Relaxed surfaces of Zr2CoNiGeSb (R3m)

Miller indices refer to the conventional cell with roughly a = 4.2 Å, c = 20.6 Å. A slab's termination, or an adsorbate's site, needn't be the most stable one. Unless it was free, the lattice is the bulk crystal's, which may come from another functional.

A (0001) slab (2 Co, 2 Ge, 2 Ni, 2 Sb and 4 Zr atoms), relaxed in r2SCAN with the first 6 atoms held:
12
Lattice="4.2175 0 0 -2.1087 3.6524 0 0 0 26.972" pbc="T T F"
Ge 2.109 1.217 10.894
Ni 0 2.435 11.775
Zr 0 0 12.576
Sb 0 2.435 14.396
Co 0 0 15.256
Zr 2.109 1.217 16.164
Sb 0 0 7.599
Co 2.109 1.217 8.368
Zr 0 2.435 9.268
Ge 0 0 17.792
Ni 2.109 1.217 18.702
Zr 0 2.435 19.371

A (11-20) slab (5 Co, 5 Ge, 5 Ni, 5 Sb and 10 Zr atoms), relaxed in r2SCAN:
30
Lattice="7.3049 0 0 2.435 6.8959 0 0 0 23.4349" pbc="T T F"
Sb 2.435 1.819 7.345
Zr 7.257 0.034 7.545
Zr 4.86 3.561 7.547
Co 7.296 2.707 7.633
Ge 7.201 5.193 7.578
Ni 4.85 6.1 7.658
Zr 3.656 0.058 9.602
Sb 6.092 1.843 9.638
Co 3.707 2.749 9.573
Zr 8.541 3.594 9.578
Ge 3.65 5.239 9.587
Ni 8.563 6.143 9.608
Zr 0.038 0.029 11.717
Sb 2.457 1.869 11.717
Co 7.317 2.697 11.717
Zr 4.896 3.651 11.717
Ge 7.334 5.247 11.717
Ni 4.885 6.138 11.717
Zr 3.656 0.058 13.833
Sb 6.092 1.843 13.797
Ge 3.65 5.239 13.848
Ni 8.563 6.143 13.827
Co 3.707 2.749 13.862
Zr 8.541 3.594 13.857
Co 7.296 2.707 15.802
Ni 4.85 6.1 15.777
Zr 7.257 0.034 15.89
Zr 4.86 3.561 15.888
Ge 7.201 5.193 15.857
Sb 2.435 1.819 16.09

A (01-12) slab (5 Co, 5 Ge, 5 Ni, 5 Sb and 10 Zr atoms), relaxed in r2SCAN with the first 14 atoms held:
30
Lattice="4.2175 0 0 0 7.3132 0 0 0 30.5301" pbc="T T F"
Co 2.109 1.334 11.836
Ni 0 4.96 11.825
Sb 0 0.118 12.698
Ge 2.109 3.723 12.68
Zr 2.109 1.38 14.435
Zr 0 4.904 14.388
Co 0 0.118 15.28
Ni 2.109 3.743 15.269
Ge 0 2.507 16.124
Sb 2.109 6.215 16.142
Zr 2.109 3.688 17.832
Zr 0 0.163 17.879
Ni 0 2.527 18.713
Co 2.109 6.215 18.724
Zr 0 0.071 7.56
Zr 2.109 3.763 7.594
Ni 2.109 6.167 8.349
Co 0 2.553 8.378
Ge 0 4.95 9.199
Sb 2.109 1.322 9.256
Zr 2.109 6.111 10.935
Zr 0 2.602 10.989
Ge 2.109 1.296 19.568
Sb 0 4.999 19.571
Zr 0 2.504 21.303
Zr 2.109 6.238 21.324
Ni 2.109 1.3 22.15
Co 0 5.025 22.18
Ge 0 0.081 22.687
Sb 2.109 3.782 22.965

A (10-14) slab (5 Co, 5 Ge, 5 Ni, 5 Sb and 10 Zr atoms), relaxed in r2SCAN with the first 12 atoms held:
30
Lattice="4.2175 0 0 0 8.4421 0 0 0 28.4712" pbc="T T F"
Co 0 2.209 12.002
Ni 0 6.403 12.021
Zr 0 0.02 13.548
Sb 2.109 2.209 13.492
Zr 0 4.355 13.467
Ge 2.109 6.386 13.524
Ni 2.109 0.068 15.004
Co 2.109 4.316 14.985
Ge 0 0.05 16.507
Zr 2.109 2.127 16.531
Sb 0 4.316 16.476
Zr 2.109 6.462 16.45
Sb 2.109 6.416 7.422
Zr 0 0.288 7.565
Ge 2.109 2.207 7.59
Zr 0 4.129 7.648
Co 2.109 0.104 9.017
Ni 2.109 4.307 9.079
Sb 0 0.097 10.521
Zr 2.109 2.251 10.507
Ge 0 4.287 10.552
Zr 2.109 6.363 10.555
Ni 0 2.168 17.93
Co 0 6.417 17.971
Zr 0 0.128 19.416
Ge 2.109 2.171 19.445
Zr 0 4.232 19.431
Sb 2.109 6.412 19.617
Co 2.109 0.237 20.731
Ni 2.109 4.111 20.764

A (01-15) slab (5 Co, 5 Ge, 5 Ni, 5 Sb and 10 Zr atoms), relaxed in r2SCAN with the first 12 atoms held:
30
Lattice="4.2175 0 0 2.1087 9.1984 0 0 0 27.9414" pbc="T T F"
Zr 4.217 8.746 11.515
Ni 2.109 7.34 11.897
Ge 4.217 5.874 12.227
Zr 4.217 3.044 12.976
Co 2.109 1.557 13.288
Sb 4.217 0.107 13.632
Zr 2.109 6.329 14.253
Ni 4.217 4.923 14.635
Ge 2.109 3.457 14.965
Zr 2.109 0.627 15.715
Co 2.109 8.338 16.026
Sb 4.217 6.888 16.37
Zr 4.217 7.826 7.646
Sb 4.217 4.872 7.968
Co 2.109 6.511 7.989
Zr 4.218 2.028 8.775
Ni 2.108 0.565 9.171
Ge 2.109 8.369 9.519
Zr 2.109 5.486 10.194
Co 4.217 3.941 10.522
Sb 2.109 2.533 10.881
Zr 4.217 3.941 17.041
Ni 2.109 2.515 17.372
Ge 4.217 1.07 17.675
Zr 2.109 7.379 18.454
Co 4.217 5.966 18.801
Sb 2.109 4.501 19.245
Zr 2.108 1.588 19.656
Ni 4.218 0.138 19.91
Ge 4.217 8.045 20.137

A (01-18) slab (5 Co, 5 Ge, 5 Ni, 5 Sb and 10 Zr atoms), relaxed in r2SCAN with the first 6 atoms held:
30
Lattice="4.2175 0 0 0 11.9339 0 0 0 23.5564" pbc="T T F"
Zr 0 5.986 11.721
Zr 0 0.1 11.835
Ge 0 3.027 11.755
Ni 2.109 4.53 11.771
Sb 0 9.025 11.799
Co 2.109 10.516 11.798
Sb 0 3.048 7.382
Zr 0 0.062 7.555
Co 2.109 4.626 7.748
Zr 0 6.067 7.666
Ge 0 9.125 7.658
Ni 2.109 10.456 7.673
Co 0 1.513 9.636
Zr 2.109 8.954 9.638
Sb 2.109 0.085 9.688
Zr 2.109 3.119 9.661
Ge 2.109 6.034 9.664
Ni 0 7.473 9.664
Ge 2.109 0.067 13.878
Ni 0 1.518 13.899
Zr 2.109 3.027 13.882
Sb 2.109 6.06 13.888
Co 0 7.483 13.929
Zr 2.109 9.058 13.931
Zr 0 0.039 15.914
Co 2.109 4.561 15.857
Ge 0 9.148 15.887
Ni 2.109 10.549 15.854
Zr 0 6.138 15.994
Sb 0 3.059 16.161
